Relaxed structures: Ca2Fe2Ge2N

In Ca2Fe2Ge2N, one N atom in 4 was replaced by C or O. All runs used one cell of 28 atoms, in which the atoms and the lattice relaxed.

C substituting for N in Ca2Fe2Ge2N (C2/m), 1 in 4, relaxed in r2SCAN:
{"group": "C2/m", "cell": {"a": 13.87, "b": 7.931, "c": 10.691, "beta": 128.8}, "sites": [["C", "2a", 0, 0, 0], ["Ca", "4i", 0.1445, 0, 0.5594], ["Ca", "4i", 0.1448, 0.5, 0.5587], ["Ca", "8j", 0.1452, 0.2523, 0.0589], ["Fe", "4i", 0.0425, 0, 0.1923], ["Fe", "4i", 0.0427, 0.5, 0.1897], ["Fe", "8j", 0.042, 0.2501, 0.6891], ["Ge", "4i", 0.1369, 0.5, 0.8318], ["Ge", "4i", 0.1375, 0, 0.8341], ["Ge", "8j", 0.1371, 0.2499, 0.3312], ["N", "2b", 0, 0.5, 0], ["N", "4h", 0, 0.25, 0.5]]}

C substituting for N in Ca2Fe2Ge2N (C2/m), 1 in 4, relaxed in PBEsol:
{"group": "C2/m", "cell": {"a": 13.765, "b": 7.889, "c": 10.608, "beta": 129.07}, "sites": [["C", "2a", 0, 0, 0], ["Ca", "4i", 0.144, 0, 0.5602], ["Ca", "4i", 0.1443, 0.5, 0.5594], ["Ca", "8j", 0.1446, 0.2521, 0.0595], ["Fe", "4i", 0.0431, 0.5, 0.1911], ["Fe", "4i", 0.0432, 0, 0.1943], ["Fe", "8j", 0.0424, 0.2501, 0.6905], ["Ge", "4i", 0.1395, 0.5, 0.8353], ["Ge", "4i", 0.1401, 0, 0.8376], ["Ge", "8j", 0.1398, 0.2501, 0.3349], ["N", "2b", 0, 0.5, 0], ["N", "4h", 0, 0.25, 0.5]]}

O substituting for N in Ca2Fe2Ge2N (C2/m), 1 in 4, spin-polarized, relaxed in PBEsol:
{"group": "C2/m", "cell": {"a": 13.755, "b": 7.796, "c": 10.662, "beta": 128.76}, "sites": [["Ca", "4i", 0.1429, 0, 0.5586], ["Ca", "4i", 0.1449, 0.5, 0.5609], ["Ca", "8j", 0.1414, 0.2558, 0.0588], ["Fe", "4i", 0.0408, 0, 0.1891], ["Fe", "4i", 0.0432, 0.5, 0.2027], ["Fe", "8j", 0.0422, 0.2512, 0.6898], ["Ge", "4i", 0.1411, 0, 0.8363], ["Ge", "4i", 0.1447, 0.5, 0.8376], ["Ge", "8j", 0.1423, 0.2478, 0.339], ["N", "2a", 0, 0, 0], ["N", "4h", 0, 0.2494, 0.5], ["O", "2b", 0, 0.5, 0]]}
